Relaxed surfaces of NbSc4O13Ba3Sr2 (P-1)

Miller indices refer to the conventional cell with roughly a = 7.1 Å, b = 9.2 Å, c = 5.8 Å, alpha = 108.4°, beta = 90.0°, gamma = 105.0°. A slab's termination, or an adsorbate's site, needn't be the most stable one. Unless it was free, the lattice is the bulk crystal's, which may come from another functional.

A (1-10) slab with Ba5Sc4Sr2O13 beyond the crystal's formula (8 Ba, 1 Nb, 26 O, 8 Sc and 4 Sr atoms, net moment 0.9 μB), relaxed in r2SCAN:
47
Lattice="5.8217 0 0 2.8075 9.6236 0 0 0 29.6192" pbc="T T F"
Ba 2.79 5.394 7.806
O 6.289 5.898 8.322
Ba 5.787 3.071 9.162
O 2.614 3.352 9.268
Sc 5.733 6.331 10.123
O 3.766 5.908 10.186
O 0.387 1.05 10.502
Sr 2.846 0.854 10.726
O 6.632 4.793 11.047
Sc 2.853 4.326 11.054
O 5.905 7.973 11.293
O 4.094 2.834 11.671
Ba 2.9 7.995 11.741
Sc 5.716 1.688 12.374
O 1.617 0.494 12.921
O 4.491 0.32 13.017
O 2.843 5.015 13.116
Sr 5.862 5.145 13.315
Sc 5.781 8.703 13.519
O 4.335 7.223 13.974
O 5.998 2.812 14.093
O 7.287 7.224 14.105
Ba 2.967 2.515 14.268
Nb 2.937 6.055 14.81
Ba 2.907 9.596 15.351
O 4.409 4.886 15.515
O 5.697 9.299 15.526
O 1.539 4.887 15.645
Sc 5.915 3.408 16.1
Sr 5.834 6.965 16.304
O 3.031 7.096 16.503
O 4.397 2.167 16.602
O 1.45 1.993 16.698
Sc 3.172 0.799 17.245
Ba 2.974 4.115 17.878
O 7.602 9.277 17.948
O 5.791 4.138 18.326
O 5.064 7.317 18.572
Sc 3.021 7.784 18.566
Sr 6.042 1.633 18.893
O 2.679 1.437 19.118
O 2.108 6.203 19.434
Sc 5.963 5.78 19.496
O 3.26 8.758 20.351
Ba 5.908 9.039 20.457
O 5.407 6.212 21.297
Ba 3.084 6.716 21.813

A (1-10) slab (12 Ba, 4 Nb, 52 O, 16 Sc and 8 Sr atoms), relaxed in r2SCAN:
92
Lattice="10.0248 0 0 -3.2608 11.1774 0 0 0 28.0431" pbc="T T F"
O 8.079 1.001 7.84
Nb 6.224 10.975 8.09
O 6.153 9.091 8.245
Ba 1.439 6.258 8.507
Ba 3.185 1.137 8.652
O 2.002 3.934 8.936
Sc 6.628 1.749 9.16
O 5.186 3.131 9.24
Sc 4.866 7.733 9.298
O 0.586 0.477 9.378
O 3.924 5.989 9.609
O -0.694 5.546 9.704
O 5.52 0.304 9.771
O 3.44 8.813 9.915
Sr 0.027 3 10.016
Sc 3.594 4.004 10.099
Sr -1.724 8.517 10.111
O -0.244 10.393 10.411
Sc 1.685 9.637 10.524
O 7.687 2.223 10.71
O 0.903 7.719 10.668
O 6.023 7.659 10.836
O 2.733 2.16 10.935
Ba 6.847 4.994 10.858
Ba 5.015 10.634 11.204
Sc 1.721 0.416 11.595
Sc -0.067 6.106 11.581
O -2.539 9.814 12.118
O 0.047 1.455 12.215
O -0.722 4.213 12.179
O 4.018 4.454 12.165
Sr 3.368 7.069 12.189
Sr 4.919 1.402 12.307
O -1.601 7.101 12.281
O 2.274 10.005 12.394
Sc 8.37 2.476 12.765
Sc 6.658 8.066 12.873
O 6.49 3.429 13.075
O 1.226 6.144 13.188
O 2.742 0.527 13.317
O 4.783 8.982 13.272
Ba 1.65 3.391 13.428
O 5.87 6.166 13.379
O 7.409 0.599 13.501
Ba -0.033 9.049 13.502
Nb 5.026 4.479 13.859
Nb 3.354 10.04 14.184
O 4.231 2.742 14.542
Ba 8.413 5.469 14.541
Ba 6.73 11.128 14.615
O 8.899 2.814 14.726
O 2.509 8.352 14.664
O 3.596 5.537 14.771
O 7.154 8.374 14.855
O 1.89 11.09 14.968
Sc 1.721 6.453 15.17
Sc 3.27 0.866 15.278
O 6.106 4.513 15.649
Sr 6.722 1.939 15.736
O 1.568 1.886 15.828
O -0.044 7.417 15.762
O 0.894 4.705 15.925
Sr 5.012 7.449 15.854
O 4.362 10.065 15.878
O -0.924 10.306 15.864
Sc -0.106 2.925 16.448
Sc -1.578 8.413 16.462
Ba 3.365 3.885 16.839
O 8.907 1.182 17.108
O 2.356 6.86 17.207
Ba 1.533 9.525 17.185
O 3.954 1.118 17.333
O 7.477 6.8 17.375
Sc 6.695 4.881 17.519
O 8.624 4.126 17.632
Sr 0.079 6.002 17.932
Sc 4.786 10.515 17.944
Sr 1.589 0.341 18.027
O 4.94 5.706 18.128
O 6.121 3.037 18.272
O -0.951 8.973 18.339
O 4.456 8.53 18.434
O 1.03 2.865 18.665
Sc 3.514 6.786 18.745
O 6.455 0.21 18.803
Sc 5.013 1.592 18.883
O 6.378 10.585 19.107
Ba 8.455 2.205 19.391
Ba 6.94 8.261 19.536
O 2.227 5.428 19.798
Nb 2.156 3.543 19.953
O 3.562 2.34 20.203

A (1-10) slab with Ba7NbSc2Sr6O15 beyond the crystal's formula (16 Ba, 4 Nb, 54 O, 14 Sc and 12 Sr atoms, net moment 2 μB), relaxed in r2SCAN:
100
Lattice="10.0248 0 0 -3.2608 11.1774 0 0 0 32.9468" pbc="T T F"
Ba 1.792 6.708 8.28
Sr -0.007 2.923 9.404
Sr -1.617 8.57 9.46
O 1.182 4.932 9.739
O 0.502 7.702 10.065
Ba 6.447 4.901 10.418
Ba 5.154 10.641 10.46
Sc -0.083 5.938 10.963
O -1.174 4.167 11.178
O -1.955 6.875 11.269
O -2.712 9.571 11.286
O -0.202 1.55 11.351
O 4.001 4.213 11.764
O 2.361 10.055 11.793
Sr 3.284 6.827 11.95
Sr 5.026 1.296 11.956
Sc 8.33 2.496 12.276
Sc 6.664 7.985 12.298
O 4.797 8.907 12.451
Ba 1.73 3.202 12.645
O 6.459 3.37 12.588
Ba 0.069 9.105 12.642
O 0.919 6.101 12.702
O 5.676 6.16 12.741
O 2.815 0.599 12.772
O 7.476 0.6 12.793
Nb 4.96 4.374 13.44
Nb 3.404 9.979 13.402
Ba -3.12 11.103 13.719
Ba 8.329 5.534 14.004
O 2.606 8.257 14.011
O 4.295 2.672 14.149
O 8.99 2.894 14.104
O 7.308 8.357 14.143
O 3.431 5.447 14.216
O 1.968 11.081 14.324
Sc 1.56 6.384 14.637
Sc 3.311 0.807 14.651
O 6.078 4.619 15.107
O 4.588 10.056 15.055
Sr 6.734 1.847 15.218
O 1.718 1.988 15.206
Sr 4.995 7.445 15.25
O 0.068 7.602 15.257
O 0.618 4.83 15.518
O -0.968 10.387 15.453
Sc 0.093 2.827 15.824
Sc -1.567 8.432 15.878
O 9.053 1.172 16.448
Ba 3.31 3.903 16.473
O 7.593 6.635 16.499
Ba 1.68 9.492 16.473
Sc 6.528 4.98 17.122
Sc 4.927 10.552 17.069
O 6.003 2.976 17.429
O 4.328 8.596 17.494
O 6.552 0.204 17.69
Sr 1.626 0.362 17.697
O 4.903 5.818 17.741
Sr -0.113 5.959 17.729
O 0.543 3.187 17.84
O -1.228 8.928 17.892
Sc 5.061 1.423 18.31
Sc 3.31 6.999 18.295
O 1.392 7.903 18.623
O 3.19 2.36 18.73
O 7.655 4.912 18.843
O 2.325 5.134 18.797
O 6.076 10.627 18.804
Ba 8.316 2.272 18.943
O 0.754 10.727 18.936
Ba 6.48 7.88 19.228
Nb 1.661 3.432 19.507
Nb -0.044 9.005 19.545
O 0.945 1.646 20.206
O 5.702 1.705 20.245
O -0.855 7.206 20.154
O 3.805 7.207 20.175
Ba 4.891 4.605 20.302
Ba 3.291 9.878 20.305
O 0.161 4.437 20.359
O -1.437 10.077 20.495
Sc 6.72 10.999 20.649
Sc 8.315 5.311 20.671
Sr 3.337 0.979 20.997
Sr 1.595 6.511 20.991
O 2.62 3.593 21.182
O 0.999 8.928 21.153
O 6.822 6.257 21.596
O 8.575 0.931 21.678
O 6.071 9.413 21.661
O 7.794 3.64 21.769
Sc 6.703 1.868 21.983
Ba 0.173 2.905 22.529
Ba -1.794 8.343 22.487
O 6.119 0.104 22.881
O 5.439 2.874 23.207
Sr 6.627 4.883 23.543
Sr 4.977 10.413 23.487
Ba 4.829 1.098 24.667

A (1-10) slab with Ba3Sr2O3 beyond the crystal's formula (9 Ba, 2 Nb, 29 O, 8 Sc and 6 Sr atoms, net moment 3 μB), relaxed in r2SCAN:
54
Lattice="5.8217 0 0 2.8075 9.6236 0 0 0 32.9468" pbc="T T F"
Ba 5.841 3.76 8.3
Sr 3.053 0.943 9.34
O 1.467 2.606 9.801
O 4.533 2.719 10.044
Ba 2.929 7.613 10.409
Sc 5.974 1.647 10.943
O 1.59 0.108 11.209
O 4.487 0.166 11.332
O 2.722 5.197 11.736
Sr 6 5.179 11.947
Sc 5.819 8.704 12.263
Ba 3.089 2.722 12.389
O 4.419 7.173 12.573
O 6.07 2.664 12.69
O 7.319 7.311 12.853
Nb 3.013 6.054 13.44
O 4.44 4.807 14.006
Ba 2.872 9.573 13.966
O 5.611 9.404 14.114
O 1.547 4.9 14.25
Sc 5.974 3.326 14.622
O 3.209 7.155 15.118
Sr 5.926 6.946 15.23
O 4.411 2.215 15.264
O 1.371 1.971 15.49
Sc 3.12 0.895 15.808
Ba 3.002 4.271 16.473
O 7.316 9.083 16.473
Sc 2.883 7.647 17.139
O 4.632 6.571 17.457
Sr 5.899 1.596 17.716
O 7.414 6.327 17.682
O 2.795 1.387 17.828
Sc 5.852 5.216 18.324
O 4.456 3.642 18.696
O 3.2 8.761 18.833
O 1.564 3.735 18.941
Ba 5.939 8.592 18.981
Nb 2.99 2.488 19.507
O 4.507 1.231 20.094
O 5.755 5.878 20.256
O 1.585 1.369 20.374
Ba 2.915 5.82 20.557
Sc 2.992 9.462 20.684
Sr 5.825 3.363 21
O 3.282 3.345 21.211
O 7.339 8.376 21.615
O 4.414 8.434 21.738
Sc 5.852 6.895 22.004
Ba 3.074 0.929 22.538
O 7.293 5.823 22.903
O 4.537 5.936 23.146
Sr 2.951 7.599 23.607
Ba 5.984 4.782 24.647

A (1-10) slab with Ba4Sc2Sr2O6 beyond the crystal's formula (16 Ba, 4 Nb, 58 O, 18 Sc and 10 Sr atoms, net moment 2 μB), relaxed in r2SCAN:
106
Lattice="5.8217 0 0 -0.2067 19.2472 0 0 0 32.9468" pbc="T T F"
Ba 2.846 13.843 8.186
Sr 0 10.536 9.357
O 1.366 15.262 9.539
O 4.326 15.258 9.517
O 4.335 12.388 9.793
O 1.421 12.423 9.91
Sc -0.062 13.946 9.995
Ba -0.06 17.23 10.183
Ba 2.924 7.741 10.395
Sc 2.909 11.373 10.885
Sc 0.108 1.457 11.064
O 1.459 9.875 11.295
O 4.368 9.861 11.269
O 1.571 0.285 11.462
O 4.442 0.368 11.587
Sr 2.885 14.856 11.638
O 2.764 5.073 11.698
Sr 0.168 5.244 11.875
O 5.663 14.416 11.909
Sc 0.01 8.711 12.216
Sc 2.803 18.32 12.295
O 0.168 2.79 12.52
O 4.409 7.191 12.524
O 1.364 16.765 12.457
O 4.338 16.839 12.6
O 1.527 7.31 12.718
O 2.938 12.337 12.653
Ba 3.016 2.55 12.767
Ba 0.004 12.058 12.929
Nb 2.999 6.026 13.36
Nb -0.03 15.66 13.448
O 4.427 4.808 13.985
O -0.089 9.466 14.039
Ba 2.901 9.563 14.018
O 1.427 14.515 14.149
O 2.684 18.943 14.115
Ba -0.119 19.162 14.067
O 1.511 4.914 14.164
O 4.339 14.581 14.284
Sc 0.115 3.368 14.561
Sc 2.92 13.028 14.587
O 3.143 7.064 15.082
O 0.11 16.728 15.093
O 4.447 2.143 15.203
O 1.492 2.079 15.285
Sr 0.09 6.971 15.303
O 4.301 11.73 15.339
O 1.449 11.803 15.321
Sr 2.858 16.542 15.313
Sc 3.084 0.808 15.844
Sc 0.063 10.449 15.89
Ba 3.004 4.291 16.434
O 1.495 9.083 16.473
Ba -0.014 13.875 16.513
O 4.302 18.706 16.473
Sc 2.926 7.716 17.057
Sc -0.095 17.357 17.103
Sr 0.131 1.623 17.634
O 1.541 6.362 17.626
O 4.51 6.436 17.608
Sr 2.9 11.195 17.644
O 4.364 16.022 17.744
O 1.497 16.086 17.661
O 2.88 1.438 17.854
O 5.669 11.101 17.864
Sc 0.069 5.138 18.36
Sc 2.874 14.798 18.386
O 4.472 3.585 18.663
O 1.563 3.651 18.798
O 1.478 13.251 18.782
O 0.099 18.47 18.832
Ba 0.088 8.603 18.928
O 3.079 8.7 18.908
Ba 2.901 18.251 18.879
O 4.384 13.358 18.961
Nb 3.02 2.506 19.499
Nb -0.01 12.14 19.587
Ba 2.986 6.108 20.018
O 1.462 10.856 20.228
Ba -0.027 15.615 20.18
O 4.473 1.326 20.347
O 0.051 5.829 20.293
O 4.402 10.975 20.423
O 2.821 15.376 20.427
O 1.625 1.401 20.49
Sc 2.979 9.455 20.731
Sc -0.02 19.093 20.652
O 3.148 3.749 21.038
Sr 2.821 12.921 21.072
O 0.225 13.092 21.249
Sr 0.105 3.31 21.309
O 4.37 17.797 21.36
O 1.419 17.881 21.485
O 1.53 8.29 21.652
O 4.443 8.305 21.678
Sc 2.881 16.708 21.883
Sc 0.081 6.793 22.062
Ba 0.065 10.425 22.552
Ba 3.049 0.936 22.764
Sc 3.052 4.22 22.952
O 1.568 5.743 23.037
O 4.476 5.778 23.154
O 1.624 2.904 23.408
O 4.486 2.908 23.43
Sr 2.989 7.63 23.589
Ba 0.144 4.322 24.761

A (1-10) slab with Ba6Sc8Sr4O20 beyond the crystal's formula (12 Ba, 2 Nb, 46 O, 16 Sc and 8 Sr atoms, net moment 2 μB), relaxed in r2SCAN:
84
Lattice="10.0248 0 0 -3.2608 11.1774 0 0 0 26.8252" pbc="T T F"
Ba 1.297 6.146 7.69
Ba 2.855 1.242 7.846
O 1.982 3.788 8.206
Sc 6.298 1.837 8.727
Sc 4.632 7.477 8.743
O 5.13 3.35 8.934
O -0.537 5.464 9.15
O 3.576 9.052 9.055
O -2.027 11.125 9.123
O 5.033 0.419 9.287
Sr -1.733 8.659 9.345
Sr -0.043 3.053 9.427
O 3.411 6.08 9.376
Sc 3.4 4.008 9.634
Sc 1.851 9.606 9.74
O 7.607 2.133 10.117
O 6.015 7.7 10.077
O 0.605 8.065 10.121
Ba 6.858 5.011 10.318
O 2.594 2.249 10.402
Ba 5.258 10.647 10.359
Sc 1.616 0.531 11.022
Sc -0.06 6.17 10.971
O -2.392 9.781 11.539
O -0.01 1.453 11.639
O -0.735 4.209 11.611
Sr 4.891 1.474 11.708
O 3.981 4.402 11.693
O -1.677 7.003 11.654
O 2.292 9.972 11.696
Sr 3.43 6.966 11.807
Sc 8.325 2.475 12.217
Sc 6.687 8.073 12.186
O 4.838 9.055 12.521
O 6.499 3.465 12.562
O 1.208 6.215 12.587
O 2.819 0.498 12.683
O 7.382 0.61 12.789
O 5.755 6.224 12.823
Ba 1.647 3.46 12.864
Ba -0.013 9.025 12.853
Nb 5.005 4.465 13.413
Nb 3.375 10.054 13.413
O 4.255 2.706 14.002
Ba 8.363 5.47 13.961
O 2.628 8.32 14.037
Ba 6.762 11.083 13.973
O 7.191 8.432 14.142
O 8.802 2.715 14.238
O 3.511 5.465 14.263
O 1.911 11.053 14.305
Sc 3.323 0.857 14.639
Sc 1.685 6.455 14.608
Sr 6.58 1.964 15.019
O 6.029 4.528 15.133
Sr 5.119 7.456 15.117
O 4.457 10.136 15.129
O 1.662 1.927 15.171
O 0.72 4.721 15.215
O -0.004 7.477 15.186
O -0.883 10.327 15.286
Sc -1.631 8.399 15.803
Sc 0.045 2.76 15.855
O 7.416 6.681 16.423
Ba 3.152 3.919 16.508
Ba 1.491 9.46 16.467
O 9.405 0.865 16.704
O 3.995 1.23 16.748
O 2.403 6.797 16.708
Sc 4.898 10.502 17.085
Sc 6.61 4.922 17.191
O 6.599 2.85 17.449
Sr 0.028 5.877 17.399
Sr 1.719 0.271 17.48
O 4.978 8.511 17.539
O 0.522 3.466 17.676
O -1.248 8.982 17.702
O 3.173 11.055 17.771
O 4.881 5.58 17.891
Sc 5.378 1.453 18.082
Sc 3.712 7.093 18.098
O 8.028 5.142 18.619
Ba 7.155 7.688 18.98
Ba 8.713 2.784 19.135

A (1-10) slab with Ba3NbSr2O7 beyond the crystal's formula (12 Ba, 4 Nb, 46 O, 12 Sc and 8 Sr atoms), relaxed in r2SCAN:
82
Lattice="10.0248 0 0 -3.2608 11.1774 0 0 0 28.0431" pbc="T T F"
Ba 1.279 0.197 7.973
O -2.14 9.095 8.962
O -0.084 1.919 9.147
Sr 4.985 1.246 9.375
O 3.878 4.448 9.36
O 2.244 9.911 9.404
Sr 3.308 6.859 9.526
O 6.522 3.414 9.902
Sc 8.241 2.33 9.985
Sc 6.547 8.107 9.953
O 4.798 8.973 9.987
O 2.714 0.571 10.164
Ba 1.683 3.456 10.338
O 1.034 6.208 10.305
O 5.888 6.211 10.291
Ba 0.032 8.961 10.362
O 7.379 0.635 10.469
Nb 5.08 4.407 10.797
Nb 3.359 9.976 10.915
O 4.332 2.68 11.507
Ba 8.385 5.577 11.599
Ba 6.768 11.138 11.553
O 8.862 2.949 11.748
O 2.675 8.267 11.653
O 3.575 5.529 11.798
O 7.228 8.408 11.782
O 1.891 11.055 11.841
Sc 3.278 0.825 12.078
Sc 1.658 6.406 12.163
O 6.152 4.532 12.613
O 4.567 10.042 12.634
Sr 6.569 1.86 12.827
O 1.694 1.975 12.76
Sr 4.971 7.415 12.858
O 0.066 7.548 12.857
O -0.953 10.383 12.911
O 0.701 4.787 12.991
Sc 0.089 2.858 13.43
Sc -1.549 8.446 13.454
O 9.115 1.126 13.981
Ba 3.31 3.903 14.022
Ba 1.68 9.492 14.022
O 7.53 6.68 14.062
Sc 6.532 4.948 14.613
Sc 4.909 10.538 14.589
O 5.919 3.019 15.053
O 4.313 8.601 15.132
O 6.554 0.258 15.186
Sr 1.649 0.391 15.185
Sr 0.052 5.946 15.216
O 4.927 5.831 15.283
O 0.469 3.274 15.43
O -1.207 8.942 15.409
Sc 4.963 1.4 15.88
Sc 3.343 6.981 15.965
O 3.045 2.277 16.245
O 1.469 7.928 16.202
O 7.784 4.858 16.296
O 6.157 10.576 16.261
Ba 8.26 2.229 16.444
O 0.685 10.717 16.39
O 2.289 5.126 16.536
Ba 6.616 7.846 16.49
Nb 0.001 9.008 17.128
Nb 1.541 3.399 17.246
O -0.758 7.171 17.574
O 5.587 1.598 17.738
Ba 4.938 4.35 17.705
Ba 3.328 10.022 17.682
O 0.732 1.595 17.752
O 3.906 7.235 17.879
O 0.099 4.393 18.141
Sc 8.405 5.477 18.058
O -1.438 10.01 18.056
Sc 6.838 10.876 18.09
Sr 3.312 0.947 18.517
O 1.116 9.073 18.639
O 2.743 3.358 18.683
Sr 1.635 6.561 18.668
O 6.704 5.888 18.896
O 5.5 9.889 19.081
Ba 5.342 7.609 20.07

A (1-10) slab with Ba5NbSc2Sr2O11 beyond the crystal's formula (14 Ba, 4 Nb, 50 O, 14 Sc and 8 Sr atoms, net moment 2 μB), relaxed in r2SCAN:
90
Lattice="10.0248 0 0 -3.2608 11.1774 0 0 0 28.0431" pbc="T T F"
Ba 6.489 4.891 8.004
Ba 5.658 10.741 7.979
Sc -0.195 5.901 8.609
O -1.05 4.206 8.832
O -0.134 1.453 9.226
O -1.677 6.953 9.204
O -2.575 9.69 9.212
O 3.985 4.296 9.344
Sr 3.437 6.929 9.398
O 2.239 9.977 9.449
Sr 5.127 1.292 9.45
Sc 8.366 2.49 9.826
Sc 6.714 8.036 9.889
Ba 1.677 3.078 10.006
O 4.815 8.978 10.016
O 1.115 6.083 10.068
Ba -0.172 9.219 10.087
O 2.874 0.684 10.236
O 6.461 3.402 10.155
O 5.738 6.16 10.338
O 7.411 0.606 10.358
Nb 3.403 9.993 10.94
Nb 4.961 4.403 11.003
Ba -3.211 11.107 11.453
Ba 8.303 5.52 11.623
O 4.289 2.701 11.741
O 8.976 2.923 11.685
O 2.69 8.23 11.669
O 7.226 8.356 11.822
O 3.515 5.542 11.894
Sc 1.593 6.386 11.983
O 1.98 11.157 11.972
Sc 3.329 0.818 12.079
O 6.113 4.56 12.686
O 4.553 10.08 12.651
Sr 6.758 1.9 12.758
O 0.123 7.533 12.775
Sr 5.035 7.489 12.814
O 1.767 1.908 12.868
O 0.788 4.839 13.021
O -0.839 10.359 12.956
Sc 0.139 2.847 13.361
Sc -1.503 8.399 13.415
O 9.013 1.218 13.975
Ba 3.31 3.903 14.022
Ba 1.68 9.492 14.022
O 7.633 6.588 14.068
Sc 4.863 10.585 14.628
Sc 6.482 4.959 14.682
O 5.833 2.968 15.022
O 4.199 8.624 15.087
Sr 1.585 0.317 15.229
O 4.854 5.898 15.175
O 6.498 0.273 15.268
Sr -0.137 5.906 15.285
O 0.508 3.246 15.357
O -1.193 8.904 15.392
Sc 3.292 6.988 15.964
Sc 5.028 1.42 16.06
O 3.105 2.264 16.149
O 1.38 7.827 16.071
O 6.159 10.628 16.221
O 2.331 5.105 16.302
Ba 8.342 2.286 16.42
O 7.669 4.883 16.358
O 0.67 10.753 16.374
Ba 6.571 7.877 16.591
Nb 1.66 3.403 17.04
Nb -0.043 8.991 17.103
O 0.883 1.646 17.705
O -0.791 7.2 17.686
O 3.747 7.123 17.807
O 0.16 4.404 17.888
O 5.506 1.723 17.975
Ba 4.944 4.728 18.037
Ba 3.532 9.765 17.956
O -1.455 10.006 18.027
Sc 8.279 5.317 18.217
Sc 6.671 10.948 18.154
Sr 3.183 0.878 18.645
Sr 1.494 6.514 18.593
O 1.121 9.006 18.594
O 2.636 3.51 18.699
O 8.298 0.853 18.839
O 6.754 6.353 18.817
O 5.935 9.293 18.831
O 7.671 3.6 19.211
Sc 6.816 1.905 19.434
Ba 0.131 2.915 20.039
Ba -2.298 8.243 20.064

A (1-10) slab with Ba10Sc4Sr4O16 beyond the crystal's formula (16 Ba, 2 Nb, 42 O, 12 Sc and 8 Sr atoms, net moment 2 μB), relaxed in r2SCAN:
80
Lattice="10.0248 0 0 -3.2608 11.1774 0 0 0 29.2609" pbc="T T F"
Ba 3.656 10.293 7.679
Ba 5.387 3.642 8.313
O 2.978 3.789 8.882
Ba 2.697 1.147 9.034
Ba 2.245 6.422 9.188
O 3.163 9.634 9.835
O 0.621 0.354 10.254
O 5.092 3.006 10.618
Sr -1.541 8.723 10.609
Sr 0.072 2.909 10.683
O 4.11 5.932 10.768
Sc 3.322 4.012 10.915
O 0.016 10.667 11.041
O 1.364 4.932 11.127
Sc 1.647 9.568 11.082
O 0.802 7.783 11.2
O 2.4 2.241 11.513
Ba 5.146 10.645 11.487
Ba 6.545 5.006 11.565
Sc 1.585 0.442 12.056
Sc 0.036 6.002 12.151
O -1.776 7.062 12.479
Sr 4.778 1.611 12.645
O -0.965 4.2 12.637
O -2.527 9.755 12.65
O -0.073 1.457 12.842
Sr 3.397 6.847 12.938
O 2.318 10.048 12.899
O 3.886 4.236 13.043
Sc 8.327 2.469 13.498
Sc 6.722 8.05 13.506
O 4.829 8.992 13.684
O 6.434 3.347 13.786
O 5.759 6.182 13.846
O 1.013 6.197 13.878
O 2.613 0.615 13.955
Ba 1.597 3.391 14.019
O 7.473 0.576 14.055
Ba -0.015 9.037 14.139
Nb 5.005 4.465 14.63
Nb 3.375 10.054 14.63
Ba 6.764 11.071 15.122
Ba -1.611 5.539 15.242
O 2.537 8.354 15.205
O 7.398 8.315 15.305
O 4.251 2.748 15.414
O 8.998 2.733 15.383
O 3.576 5.583 15.475
O 1.92 11.116 15.577
Sc 3.288 0.88 15.755
Sc 1.684 6.461 15.762
O 6.125 4.694 16.218
Sr 6.613 2.083 16.323
O 0.058 7.473 16.419
O 4.431 10.059 16.362
O 0.95 4.73 16.624
Sr 5.232 7.319 16.616
O -0.748 10.352 16.611
O 1.761 1.868 16.782
Sc -0.05 2.928 17.11
Sc -1.6 8.488 17.205
Ba 3.465 3.924 17.696
O 7.61 6.689 17.748
Ba 1.603 9.463 17.774
O 9.208 1.147 18.06
O 8.646 3.998 18.134
O 6.733 9.44 18.22
Sc 5.103 10.54 18.179
Sc 6.688 4.918 18.346
O 5.9 2.998 18.493
O 4.918 5.924 18.643
Sr -0.086 6.021 18.578
Sr 1.527 0.206 18.652
O -0.636 8.576 19.007
O 3.586 10.473 19.426
Ba 7.765 2.508 20.072
Ba 7.313 7.783 20.227
O 7.032 5.141 20.379
Ba 4.623 5.288 20.948
Ba 3.093 9.814 21.582

A (1-10) slab with Ba7NbSc2Sr4O13 beyond the crystal's formula (16 Ba, 4 Nb, 52 O, 14 Sc and 10 Sr atoms, net moment 3.5 μB), relaxed in r2SCAN:
96
Lattice="5.8217 0 0 -0.2067 19.2472 0 0 0 32.9468" pbc="T T F"
Ba 2.877 13.226 8.243
Sr 0.03 10.553 9.344
O 4.301 12.272 9.95
O 1.543 12.314 10.054
Ba 5.258 17.404 10.296
Ba 2.942 7.576 10.424
Sc 2.95 11.171 10.93
O 4.402 9.663 11.215
O 1.466 9.712 11.318
O 4.083 0.086 11.57
O 5.552 14.873 11.591
Sr 3.032 14.527 11.717
O 2.822 4.975 11.798
Sr 0.236 5.096 11.99
Sc 0.006 8.631 12.255
Ba 0.064 12.308 12.375
O 0.809 17.255 12.44
Sc 2.693 18.083 12.432
Ba 3.218 2.448 12.567
O 4.426 7.105 12.581
O 2.989 12.163 12.688
O 0.295 2.72 12.755
O 1.529 7.207 12.79
O 3.934 16.65 12.833
Nb -0.035 15.658 13.309
Nb 3.04 5.962 13.463
O 1.538 14.633 13.808
Ba 2.873 9.505 13.962
Ba 5.56 19.245 13.963
O 4.487 4.815 14.123
O 5.648 9.361 14.106
O 4.493 14.294 14.07
O 2.452 18.894 14.237
O 1.565 4.892 14.325
Sc 0.161 3.303 14.606
Sc 2.984 12.899 14.577
O 4.325 2.143 15.122
O 3.187 7.12 15.131
O -0.099 16.642 15.079
Sr 0.102 6.925 15.224
O 1.317 11.914 15.189
Sr 3.048 16.471 15.276
O 4.118 11.514 15.481
O 1.333 1.927 15.582
Sc 0.105 10.527 15.794
Sc 3.073 0.857 15.868
Ba -0.001 13.951 16.42
Ba 2.99 4.215 16.527
O 1.495 9.083 16.473
O 4.302 18.706 16.473
Sc -0.083 17.309 17.079
Sc 2.884 7.639 17.152
O 1.656 16.238 17.365
O 4.693 6.652 17.466
Sr 5.763 1.695 17.67
Sr 2.888 11.241 17.723
O 1.673 6.251 17.758
O 5.624 11.046 17.816
O 4.486 16.023 17.825
O 3.088 1.523 17.868
Sc 2.828 14.862 18.341
Sc 0.006 5.267 18.369
O 1.425 13.274 18.622
O 0.331 18.519 18.709
O 3.163 8.805 18.841
O 4.325 13.351 18.824
O 4.318 3.871 18.877
Ba 0.117 8.661 18.985
Ba 3.044 18.168 18.984
O 1.451 3.533 19.139
Nb -0.05 12.203 19.484
Nb 3.025 2.507 19.638
O 4.877 1.516 20.114
O 1.46 10.959 20.156
O 2.694 15.446 20.192
O 0 6.003 20.259
O 4.385 11.061 20.366
Ba 5.593 15.718 20.38
Sc 0.296 0.083 20.515
O 2.181 0.911 20.507
Ba 2.925 5.857 20.572
Sc 2.983 9.535 20.692
Sr 2.754 13.07 20.956
O 0.167 13.19 21.149
Sr 5.779 3.639 21.23
O 3.259 3.293 21.356
O 4.728 18.079 21.377
O 1.523 8.454 21.629
O 4.409 8.503 21.731
Sc 0.039 6.995 22.017
Ba 0.047 10.589 22.523
Ba 3.553 0.762 22.651
O 1.446 5.851 22.892
O 4.51 5.894 22.997
Sr 2.96 7.613 23.602
Ba 0.112 4.939 24.703
